Relaxed structures: P63/mmc Zr3Al3C5(0001) on I4/mmm In(101)

1 cell of Zr3Al3C5(0001) on 1 of In(101), with [2-1-10] along [010]; the film is strained by −0.5% and −1.1% in the plane and +0.6% along its normal. The learned potential PET-MAD placed the film on the substrate, for up to three pairs of terminations. DFT then relaxed up to 6 Å on each side of the interface, with the rest of the substrate held and the rest of the film rigid, and the same atoms of each slab alone.

The interface (3 Al, 5 C, 5 In and 3 Zr atoms), relaxed in r2SCAN+rVV10:
16
Lattice="3.307 0 0 1.6535 2.8819 0 0 0 38.4" pbc="T T F"
In 1.653 1.05 6.503
In 3.307 0.064 9.21
In 3.307 1.969 11.841
In 1.743 1.123 14.471
In 3.3 0.107 17
Al 3.31 0.153 19.773
C 1.656 1.115 20.541
Zr 3.315 2.075 22.055
C 3.316 0.157 23.353
Zr 1.666 1.121 24.731
C 3.316 2.079 26.133
Zr 3.316 0.16 27.395
C 1.664 1.12 28.823
Al 3.318 2.081 29.71
C 3.313 2.078 31.675
Al 1.659 1.113 31.89

The slab of I4/mmm In(101) alone (5 In atoms), relaxed in r2SCAN+rVV10:
5
Lattice="3.307 0 0 1.6535 2.8819 0 0 0 24" pbc="T T F"
In 1.653 1.05 6.677
In 3.307 0.064 9.385
In 3.307 1.969 12.016
In 1.759 1.062 14.618
In 4.793 2.826 17.311

The strained slab of P63/mmc Zr3Al3C5(0001) alone (3 Al, 5 C and 3 Zr atoms), relaxed in r2SCAN+rVV10:
11
Lattice="3.307 0 0 1.6535 2.8819 0 0 0 25.6" pbc="T T F"
Al 3.337 0.174 6.778
C 1.684 1.137 7.319
Zr 3.334 2.09 9.031
C 3.336 0.173 10.255
Zr 1.683 1.135 11.656
C 3.333 2.093 13.05
Zr 3.333 0.174 14.312
C 1.681 1.134 15.74
Al 3.334 2.095 16.627
C 3.33 2.092 18.593
Al 1.676 1.127 18.807

The interface (3 Al, 5 C, 5 In and 3 Zr atoms), relaxed in r2SCAN+rVV10:
16
Lattice="3.307 0 0 1.6535 2.8819 0 0 0 38.4" pbc="T T F"
In 1.653 1.05 6.561
In 3.307 0.064 9.268
In 3.307 1.969 11.899
In 1.659 0.993 14.515
In 1.621 1.04 17.538
Al 3.273 0.074 19.994
C 1.621 1.04 19.995
Al 1.619 1.039 22.019
C 3.272 0.076 22.749
Zr 3.27 2 24.304
C 1.617 1.038 25.56
Zr 3.271 0.076 26.952
C 3.27 1.995 28.355
Zr 1.615 1.033 29.575
C 3.273 0.078 31.356
Al 3.272 1.998 31.808

The strained slab of P63/mmc Zr3Al3C5(0001) alone (3 Al, 5 C and 3 Zr atoms), relaxed in r2SCAN+rVV10:
11
Lattice="3.307 0 0 1.6535 2.8819 0 0 0 25.6" pbc="T T F"
Al 3.276 0.077 6.779
C 1.616 1.04 6.987
Al 1.614 1.038 8.956
C 3.267 0.076 9.84
Zr 3.271 2.002 11.267
C 1.616 1.039 12.584
Zr 3.269 0.077 13.976
C 3.268 1.996 15.378
Zr 1.614 1.034 16.599
C 3.271 0.079 18.379
Al 3.27 1.998 18.831
